Relaxed point defects in CdRb2O2 (Pbcn)

Each is one defect in a periodic cell, named by the atoms that it adds and removes. Nearby atoms may have rearranged, and its site needn't be the most stable one. Unless it was free, the lattice is the bulk crystal's, which may come from another functional.

One interstitial O atom (Cd12O25Rb24), relaxed in r2SCAN with the lattice free:
61
Lattice="0.0162 -6.3741 -6.2686 -10.6039 0.0418 -0.0152 -10.6313 0.1401 -18.9209" pbc="T T T"
Cd -10.59 -6.045 -23.666
Rb -14.297 -5.46 -22.503
O -17.117 -4.096 -22.354
O -11.578 -5.084 -21.973
Rb -19.676 -3.691 -21.48
Cd -16.147 -3.032 -20.736
O -14.881 -4.613 -19.857
Rb -14.249 -0.521 -19.562
Rb -12.217 -3.858 -19.534
O -9.496 -5.098 -19.042
O -16.846 -1.878 -19.03
O -11.615 -1.118 -18.86
Rb -17.383 -5.487 -18.362
O -14.656 -4.447 -18.4
Rb -8.94 -2.407 -18.311
Cd -10.504 -6.075 -17.351
Cd -15.924 -2.777 -17.292
Rb -12.252 -2.368 -16.426
Rb -14.198 -5.567 -16.088
O -9.521 -1.076 -15.958
O -16.924 -4.224 -15.896
O -11.513 -5.077 -15.674
O -14.877 -1.831 -15.653
Rb -8.945 -3.757 -15.125
Rb -17.524 -0.448 -15.112
Cd -15.928 -3.252 -14.199
Cd -10.525 -0.149 -14.243
Rb -12.184 -3.832 -13.255
Rb -14.125 -0.755 -13.096
O -9.575 -5.108 -12.712
O -6.299 -1.889 -12.716
O -14.868 -4.28 -12.57
O -11.451 -1.183 -12.554
Rb -6.929 -5.624 -12.054
Rb -8.891 -2.442 -11.959
Cd -5.288 -2.904 -11.063
Cd -10.583 -6.104 -11.039
Rb -3.638 -5.546 -10.074
Rb -12.187 -2.412 -10.114
O -6.355 -4.298 -9.639
O -9.576 -1.149 -9.587
O -11.599 -5.125 -9.351
O -4.226 -1.973 -9.377
Rb -6.94 -0.629 -8.948
Rb -8.97 -3.796 -8.82
Cd -5.321 -3.369 -7.944
Cd -10.567 -0.161 -7.914
Rb -12.241 -3.843 -6.941
Rb -3.651 -0.737 -6.849
O -6.346 -1.914 -6.55
O -9.553 -5.162 -6.448
O -4.31 -4.356 -6.25
O -11.6 -1.16 -6.239
Rb -6.95 -5.697 -5.662
Rb -8.925 -2.474 -5.675
Cd -5.356 -2.901 -4.859
Rb -1.703 -2.458 -3.767
O -9.603 -1.158 -3.314
O -4.396 -1.795 -3.206
Rb -7.038 -0.492 -2.579
Cd -10.606 -0.191 -1.626
